Relaxed point defects in Ba6La3Ta3Cu6O25 (Cmmm)

Each is one defect in a periodic cell, named by the atoms that it adds and removes. Nearby atoms may have rearranged, and its site needn't be the most stable one. Unless it was free, the lattice is the bulk crystal's, which may come from another functional.

One O vacancy (Ba24Cu24La12O99Ta12), relaxed in r2SCAN:
171
Lattice="0 11.249 0 -8.4264 2.8122 -12.0462 -8.4264 2.8122 12.0462" pbc="T T T"
O -8.426 2.812 -10.192
O -8.426 8.437 -10.043
Ba -8.425 5.587 -9.71
Ba -8.428 11.286 -9.71
Cu -8.426 8.437 -7.913
Cu -11.25 5.604 -7.786
Cu -5.602 5.605 -7.785
Cu -11.251 11.269 -7.785
Cu -5.603 11.269 -7.786
Cu -8.426 2.812 -7.687
O -9.885 6.966 -7.724
O -6.967 6.966 -7.726
O -9.886 9.908 -7.726
O -6.968 9.907 -7.724
O -9.821 4.217 -7.582
O -7.031 4.217 -7.583
O -9.821 12.657 -7.583
O -7.032 12.657 -7.582
La -5.605 2.812 -6.023
La -8.426 5.742 -6.023
La -11.128 8.437 -6.023
O -8.426 8.437 -6.023
La -5.725 8.437 -6.023
La -8.427 11.131 -6.023
La -11.248 14.061 -6.023
O -12.642 4.221 -4.454
O -9.821 4.217 -4.465
O -7.031 4.217 -4.463
O -4.21 4.223 -4.457
O -12.625 7.044 -4.471
O -4.228 7.041 -4.474
O -12.625 9.832 -4.474
O -4.227 9.83 -4.471
O -12.643 12.65 -4.457
O -9.821 12.657 -4.463
O -7.032 12.657 -4.465
O -4.211 12.653 -4.454
Cu -8.426 2.812 -4.359
Cu -11.25 5.604 -4.26
Cu -5.602 5.605 -4.261
O -9.885 6.966 -4.322
O -6.967 6.966 -4.32
O -9.886 9.908 -4.32
O -6.968 9.907 -4.322
Cu -11.251 11.269 -4.261
Cu -5.603 11.269 -4.26
Cu -8.426 8.437 -4.133
Ba -5.631 2.812 -2.338
Ba -14.008 5.626 -2.347
Ba -8.425 5.587 -2.336
Ba -2.844 5.626 -2.339
Ba -11.25 8.436 -2.329
Ba -5.602 8.437 -2.329
Ba -14.009 11.247 -2.339
Ba -2.845 11.247 -2.347
Ba -8.428 11.286 -2.336
Ba -11.221 14.062 -2.338
O -2.87 2.835 -1.954
O -8.426 8.437 -2.004
O -2.852 8.415 -1.953
O -14 8.459 -1.953
O -13.983 14.039 -1.954
O -8.426 2.812 -1.855
O -11.215 5.582 -1.943
O -5.621 5.582 -1.94
O -11.232 11.292 -1.94
O -5.638 11.292 -1.943
O -1.399 1.402 -0.093
O -15.454 7.027 -0.086
O -1.399 9.846 -0.086
O -15.454 15.471 -0.093
O -4.213 1.406 0
Ta -2.813 2.809 -0.015
O -12.64 4.218 0
O -4.209 4.219 0.028
O -1.394 4.224 -0.007
Ta -11.239 5.621 0.015
Ta -5.613 5.622 0.018
O -12.635 7.031 -0.028
O -9.821 7.036 0.007
O -7.028 7.04 0.001
O -4.213 7.031 0
O -1.398 7.022 -0.001
Ta -14.039 8.434 -0.018
Ta -8.426 8.437 0.005
Ta -2.814 8.44 -0.018
O -12.64 9.843 0
O -9.824 9.834 0.001
O -7.032 9.837 0.007
O -4.218 9.843 -0.028
O -15.455 9.852 -0.001
Ta -11.24 11.252 0.018
Ta -5.614 11.252 0.015
O -15.459 12.649 -0.007
O -12.644 12.655 0.028
Ta -14.04 14.064 -0.015
Ta -8.426 2.812 0.068
O -9.825 4.214 0.093
O -7.027 4.215 0.086
O -9.826 12.659 0.086
O -7.028 12.659 0.093
O -2.789 2.77 1.943
O -14.047 8.394 1.94
O -2.806 8.479 1.94
O -14.064 14.104 1.943
O -11.296 5.647 1.954
O -5.574 5.647 1.953
O -8.426 8.437 2.018
O -11.279 11.227 1.953
O -5.557 11.227 1.954
O -8.426 2.812 2.12
Ba -5.582 2.814 2.347
Ba -14.058 5.624 2.338
Ba -8.414 5.624 2.348
Ba -2.824 5.624 2.329
Ba -11.271 8.439 2.339
Ba -5.582 8.435 2.339
Ba -14.029 11.25 2.329
Ba -8.439 11.249 2.348
Ba -2.795 11.249 2.338
Ba -11.271 14.059 2.347
Cu -8.426 2.812 4.149
Cu -8.426 8.437 4.146
Cu -11.263 5.629 4.239
Cu -5.59 11.244 4.239
O -9.888 4.292 4.345
Cu -5.547 5.628 4.291
O -9.881 6.97 4.335
O -6.972 9.904 4.335
Cu -11.306 11.245 4.291
O -6.965 12.581 4.345
O -6.902 4.327 4.374
O -6.908 6.932 4.368
O -9.945 9.941 4.368
O -9.95 12.547 4.374
O -4.216 1.408 4.454
O -4.199 4.231 4.471
O -12.637 7.035 4.457
O -4.199 7.02 4.474
O -4.216 9.838 4.457
O -12.654 9.853 4.474
O -12.654 12.642 4.471
O -12.637 15.465 4.454
O -8.426 2.812 6.023
La -5.747 2.81 6.023
La -8.417 5.623 6.023
La -11.108 8.435 6.023
O -8.426 8.437 6.023
La -5.745 8.438 6.023
La -8.436 11.25 6.023
La -11.106 14.064 6.023
O -9.888 4.292 7.702
O -6.902 4.327 7.673
O -6.908 6.932 7.678
O -9.881 6.97 7.711
O -9.945 9.941 7.678
O -6.972 9.904 7.711
O -9.95 12.547 7.673
O -6.965 12.581 7.702
Cu -11.263 5.629 7.808
Cu -5.547 5.628 7.755
Cu -11.306 11.245 7.755
Cu -5.59 11.244 7.808
Cu -8.426 2.812 7.898
Cu -8.426 8.437 7.9
Ba -8.414 5.624 9.698
Ba -8.439 11.249 9.698
O -8.426 2.812 9.926
O -8.426 8.437 10.028
Ta -8.426 2.812 11.979
Ta -8.426 8.437 12.042
